Relaxed point defects in RhGa (Pm-3m)

Each is one defect in a periodic cell, named by the atoms that it adds and removes. Nearby atoms may have rearranged, and its site needn't be the most stable one. Unless it was free, the lattice is the bulk crystal's, which may come from another functional.

One Ga vacancy (Ga31Rh32), relaxed in r2SCAN:
63
Lattice="6.0057 -6.0057 -6.0057 6.0057 6.0057 -6.0057 6.0057 6.0057 6.0057" pbc="T T T"
Ga 7.507 -1.501 -7.507
Ga 7.507 1.501 -7.507
Ga 10.51 1.501 -7.507
Rh 6.011 0.007 -6.001
Rh 9.003 0.007 -6.001
Rh 6.011 2.996 -6.001
Rh 9.003 2.996 -6.001
Rh 12.017 2.998 -5.999
Ga 4.612 -4.504 -4.504
Ga 7.507 -1.609 -4.504
Ga 4.504 -1.501 -4.504
Ga 4.504 1.501 -4.504
Ga 7.507 1.501 -4.504
Ga 10.51 1.501 -4.504
Ga 4.504 4.504 -4.504
Ga 10.51 4.504 -4.504
Ga 13.513 4.504 -4.504
Ga 7.507 4.612 -4.504
Rh 5.975 -2.972 -2.972
Rh 6.011 0.007 -3.008
Rh 9.003 0.007 -3.008
Rh 6.011 2.996 -3.008
Rh 9.003 2.996 -3.008
Rh 12.017 2.998 -3.01
Rh 5.975 5.975 -2.972
Rh 9.039 5.975 -2.972
Rh 12.018 6.011 -3.008
Rh 15.007 6.011 -3.008
Ga 7.507 7.507 -1.609
Ga 1.501 -1.502 -1.502
Ga 4.504 -1.501 -1.501
Ga 7.507 -1.501 -1.501
Ga 4.504 1.501 -1.502
Ga 7.507 1.501 -1.501
Ga 10.51 1.501 -1.502
Ga 4.504 4.504 -1.501
Ga 7.507 4.504 -1.501
Ga 10.51 4.504 -1.501
Ga 10.51 7.507 -1.501
Ga 1.501 1.501 -1.394
Rh 3.033 -0.031 -0.031
Rh 6.013 0.005 0.005
Rh 9.002 0.005 0.005
Rh 3.033 3.033 -0.031
Rh 6.013 2.998 0.005
Rh 9.002 2.998 0.005
Rh 11.981 3.033 -0.031
Rh 6.011 6.011 0.007
Rh 9.003 6.011 0.007
Rh 9.003 9.003 0.007
Ga 4.397 1.501 1.501
Ga 7.507 1.501 1.501
Ga 4.504 4.504 1.501
Ga 7.507 4.504 1.501
Ga 7.507 7.507 1.501
Rh 3.033 3.033 3.033
Rh 6.013 2.998 2.998
Rh 9.002 2.998 2.998
Rh 6.011 6.011 2.996
Rh 9.003 6.011 2.996
Rh 9.003 9.003 2.996
Ga 4.504 4.504 4.504
Rh 5.975 5.975 5.975
